Relaxed point defects in TiS2Se3In3 (P3)

Each is one defect in a periodic cell, named by the atoms that it adds and removes. Nearby atoms may have rearranged, and its site needn't be the most stable one. Unless it was free, the lattice is the bulk crystal's, which may come from another functional.

Se in place of one In atom (In35S24Se37Ti12, charge -1), relaxed in r2SCAN+rVV10:
108
Lattice="10.3491 5.9751 0 0 11.9501 0 0 0 23.2539" pbc="T T T"
Ti 1.752 3.025 0.014
Ti 5.175 3.002 0.036
Ti 6.897 6.018 0.028
Ti 5.204 9.005 0.02
Ti 8.649 8.986 0.015
Ti 3.457 11.967 0.034
Ti 8.647 15.003 0.044
Ti 0.035 0.043 0.069
Ti 0.023 6.017 0.074
Ti 3.452 6.007 0.072
Ti 1.747 8.988 0.077
Ti 6.927 12.008 0.064
S 0.037 2.027 1.426
S 3.476 2.021 1.429
S 1.758 4.996 1.418
S 5.207 4.995 1.421
S 8.643 5.025 1.433
S 3.497 7.999 1.439
S 6.928 7.996 1.43
S 1.766 10.99 1.433
S 5.195 10.982 1.423
S 8.65 10.971 1.432
S 0.021 7.997 1.464
S 6.922 13.971 1.464
Se 2.088 4.119 4.259
Se 2.23 11.908 4.461
Se 2.192 7.942 4.639
Se 9.063 7.907 4.625
Se 5.688 5.894 4.7
Se 5.702 9.899 4.679
Se 8.959 12.007 4.713
Se 9.083 15.861 4.653
Se 5.348 13.903 5.08
In 10.322 9.943 5.721
In 3.288 5.829 5.809
In 3.307 10.022 5.81
In 0.05 11.918 5.78
In 6.813 7.902 5.974
In 10.278 13.922 5.952
In 6.854 15.903 6.026
In 6.752 11.835 6.1
Se 3.614 2.485 6.627
In 0.037 3.885 8.534
In 3.408 5.904 8.596
In 3.45 9.894 8.604
In 0.043 11.909 8.582
In 6.873 7.897 8.746
In 10.346 13.897 8.725
In 6.949 15.886 8.793
In 6.93 11.833 8.855
In 3.663 13.856 9.14
Se 9.231 7.907 9.914
Se 2.264 3.944 9.993
Se 5.677 5.901 9.993
Se 2.32 7.912 9.953
Se 2.299 11.834 10.008
Se 9.294 11.816 9.978
Se 9.275 15.936 10.014
Se 5.689 9.86 10.052
Se 5.984 13.87 10.248
Se 1.158 1.996 13.16
Se 4.605 3.986 13.173
Se 1.157 5.982 13.163
Se 8.053 5.978 13.153
Se 4.601 7.972 13.166
Se 1.161 9.96 13.17
Se 8.056 9.969 13.155
Se 4.601 11.957 13.174
Se 8.075 13.948 13.187
In 9.202 7.973 14.443
In 2.302 3.991 14.457
In 5.757 5.986 14.455
In 2.304 7.969 14.464
In 5.76 9.962 14.453
In 9.214 11.949 14.467
In 2.3 11.957 14.463
In 5.762 13.946 14.461
In 9.215 15.951 14.466
In 2.306 3.992 17.243
In 5.755 5.986 17.241
In 2.3 7.974 17.248
In 9.201 7.974 17.234
In 5.755 9.969 17.24
In 2.304 11.961 17.249
In 5.753 13.95 17.246
In 9.209 11.957 17.253
In 9.207 15.947 17.254
Se 1.145 2.004 18.53
Se 4.609 3.992 18.532
Se 1.157 5.974 18.545
Se 8.05 5.983 18.537
Se 4.601 7.978 18.529
Se 1.161 9.967 18.544
Se 8.057 9.961 18.532
Se 4.603 11.952 18.537
Se 8.05 13.953 18.536
S 0.03 4.021 21.891
S 3.493 4.005 21.895
S 1.768 7.023 21.914
S 5.212 6.981 21.891
S 8.676 7.001 21.896
S 0.026 9.974 21.928
S 3.489 9.973 21.886
S 6.929 9.99 21.904
S 1.767 12.963 21.889
S 5.229 12.974 21.897
S 8.67 12.968 21.919
S 6.943 15.955 21.895

S in place of one In atom (In35S25Se36Ti12, charge +1), relaxed in r2SCAN+rVV10:
108
Lattice="10.3491 5.9751 0 0 11.9501 0 0 0 23.2539" pbc="T T T"
Ti 1.747 2.998 0.012
Ti 3.472 5.989 0.017
Ti 8.588 8.871 0.003
Ti 5.198 8.972 0.01
Ti 3.411 11.854 0.007
Ti 10.311 11.863 0.003
Ti 0.017 11.958 0.007
Ti 6.921 11.962 0.019
Ti 5.141 14.847 0.012
S 1.699 4.935 1.397
S 5.174 4.953 1.398
S 3.435 7.919 1.399
S 6.896 7.944 1.406
S 10.333 7.912 1.396
S 1.717 10.923 1.392
S 5.15 10.907 1.399
S 8.621 10.926 1.398
S 3.446 13.919 1.41
S 6.893 13.895 1.397
S 10.345 13.926 1.399
S 8.601 16.881 1.386
Se 2.292 3.924 4.698
Se 5.742 5.972 4.719
Se 2.263 7.924 4.725
Se 9.16 7.928 4.727
Se 5.745 9.901 4.73
Se 2.278 11.915 4.711
Se 9.188 11.937 4.713
Se 5.708 13.898 4.696
Se 9.188 15.88 4.724
In 3.432 5.926 5.981
In 3.431 9.92 5.991
In 10.336 9.93 5.974
In 6.882 11.922 5.984
In 3.427 13.897 6.01
In 10.331 13.908 6.042
In 6.865 15.895 5.968
In 10.328 17.887 5.998
In 6.887 7.937 6.059
In 3.433 5.915 8.762
In 3.428 9.915 8.776
In 10.34 9.928 8.759
In 6.884 11.927 8.767
In 3.417 13.883 8.784
In 10.33 13.908 8.821
In 6.855 15.887 8.75
In 10.329 17.885 8.782
In 6.891 7.945 8.851
Se 2.276 3.924 10.074
Se 5.724 5.921 10.072
Se 2.304 7.9 10.059
Se 9.222 7.941 10.095
Se 5.719 9.962 10.092
Se 2.276 11.897 10.084
Se 9.176 11.898 10.072
Se 5.712 13.893 10.074
Se 9.137 15.904 10.054
Se 1.031 9.8 12.85
Se 1.128 5.855 13.119
Se 8.038 6.027 13.089
Se 4.608 8.013 13.084
Se 7.92 13.884 13.116
Se 4.61 4.039 13.155
Se 8.043 9.964 13.158
Se 1.371 1.815 13.516
Se 4.336 12.085 13.523
In 2.216 8.031 14.233
In 9.259 15.914 14.231
In 5.758 6.05 14.417
In 9.195 11.988 14.422
In 9.103 7.937 14.501
In 5.753 9.88 14.494
In 2.401 4.108 14.565
In 5.78 14.125 14.58
S 2.447 12.222 14.771
In 2.368 8.054 17.021
In 9.196 16.048 17.017
In 5.779 6.079 17.219
In 9.225 12.057 17.204
In 2.384 4.201 17.325
In 9.182 8.066 17.271
In 5.813 10.004 17.264
In 5.86 14.147 17.343
In 2.43 12.232 17.519
Se 1.208 10.109 18.265
Se 8.097 6.014 18.479
Se 1.168 6.193 18.494
Se 4.575 8.056 18.49
Se 8.191 14.098 18.516
Se 1.136 2.222 18.569
Se 4.66 4.137 18.63
Se 8.095 10.075 18.56
Se 4.76 12.059 18.555
S 3.464 9.934 21.847
S 6.908 15.906 21.846
S 10.34 15.87 21.846
S 3.435 3.919 21.873
S 0.012 3.957 21.851
S 1.745 6.946 21.865
S 5.17 6.906 21.86
S 8.64 6.952 21.857
S 6.883 9.898 21.867
S 1.725 12.879 21.861
S 5.192 12.926 21.871
S 8.618 12.876 21.858
Ti 1.691 8.871 23.249
Ti 8.65 14.948 23.246
Ti 6.861 5.883 23.251

S in place of one In atom (In35S25Se36Ti12, charge -1), loosely relaxed in r2SCAN+rVV10:
108
Lattice="10.3491 5.9751 0 0 11.9501 0 0 0 23.2539" pbc="T T T"
Ti 0.086 0.105 0.013
Ti 6.941 5.984 0.023
Ti 3.552 6.071 0.042
Ti 1.749 8.959 0.038
Ti 8.66 8.979 0.031
Ti 3.477 11.942 0.016
Ti 5.195 14.932 0.02
Ti 8.698 15.052 0.021
Ti 1.8 3.091 0.064
Ti 0.027 5.986 0.06
Ti 5.272 9.055 0.054
Ti 6.999 12.043 0.06
S 0.05 2.026 1.422
S 3.523 2.051 1.435
S 5.245 5.035 1.41
S 8.67 5.034 1.408
S 0.061 8.036 1.438
S 3.505 8.006 1.432
S 6.978 8.018 1.429
S 1.783 11.016 1.41
S 5.215 11.002 1.422
S 8.688 11.014 1.446
S 6.959 13.995 1.42
S 1.776 5.021 1.461
Se 8.871 7.652 4.272
Se 5.568 9.856 4.638
Se 5.602 13.857 4.588
Se 9.063 15.748 4.623
Se 2.171 7.825 4.706
Se 2.19 11.919 4.718
Se 5.414 5.813 4.767
Se 9.177 11.655 4.825
Se 1.705 3.897 5.256
In 10.102 5.983 5.77
In 6.842 7.852 5.788
In 6.846 11.852 5.819
In 3.298 9.868 5.944
In 10.16 13.744 5.905
In 6.779 15.814 5.9
In 3.405 13.873 6.006
In 3.225 5.941 6.201
S 0.435 3.041 6.877
In 10.237 5.943 8.558
In 6.866 7.956 8.587
In 6.774 11.908 8.611
In 3.355 9.911 8.724
In 10.3 13.965 8.676
In 6.831 15.849 8.695
In 3.421 13.906 8.779
In 3.409 6.002 8.947
In 0.096 3.989 9.141
Se 5.796 5.965 10
Se 9.12 7.895 9.997
Se 5.688 9.898 9.956
Se 2.158 11.915 9.952
Se 9.09 11.969 9.973
Se 9.126 15.923 9.987
Se 2.182 7.992 10.124
Se 5.742 13.868 10.066
Se 2.426 3.931 10.263
Se 4.633 8.011 13.147
Se 4.625 11.993 13.146
Se 1.174 2.033 13.169
Se 4.654 4.035 13.187
Se 1.177 6.018 13.17
Se 8.086 6.02 13.16
Se 1.179 10.012 13.162
Se 8.085 10.002 13.151
Se 8.088 13.99 13.152
In 2.336 8.02 14.44
In 5.781 10.006 14.434
In 5.793 13.974 14.446
In 2.339 4.025 14.45
In 5.795 6.039 14.458
In 9.224 8.012 14.453
In 2.334 11.997 14.451
In 9.222 11.999 14.45
In 9.232 15.981 14.451
In 2.343 4.034 17.235
In 5.789 6.031 17.24
In 2.34 8.014 17.227
In 9.236 8.019 17.236
In 5.788 10.01 17.225
In 2.34 12.005 17.235
In 9.236 12.004 17.236
In 5.792 13.989 17.23
In 9.237 15.983 17.236
Se 1.186 2.046 18.527
Se 4.645 4.03 18.523
Se 1.187 6.02 18.524
Se 8.087 6.021 18.529
Se 4.634 8.024 18.526
Se 1.195 10.006 18.52
Se 8.087 10.01 18.525
Se 4.639 11.995 18.524
Se 8.085 13.993 18.532
S 3.494 4.015 21.9
S 6.98 4.041 21.862
S 0.092 4.051 21.893
S 1.802 7.03 21.904
S 5.234 6.997 21.889
S 8.707 7.049 21.875
S 0.06 9.987 21.885
S 3.534 10.009 21.88
S 6.953 9.995 21.901
S 1.796 12.982 21.887
S 5.262 13.009 21.889
S 8.693 12.964 21.902
